Relaxed crystal structures

NiTe (P63/mmc), no spin, relaxed in r2SCAN:
{"group": "P6_3/mmc", "cell": {"a": 3.991, "c": 5.293}, "sites": [["Ni", "2a", 0, 0, 0], ["Te", "2c", "1/3", "2/3", 0.25]]}
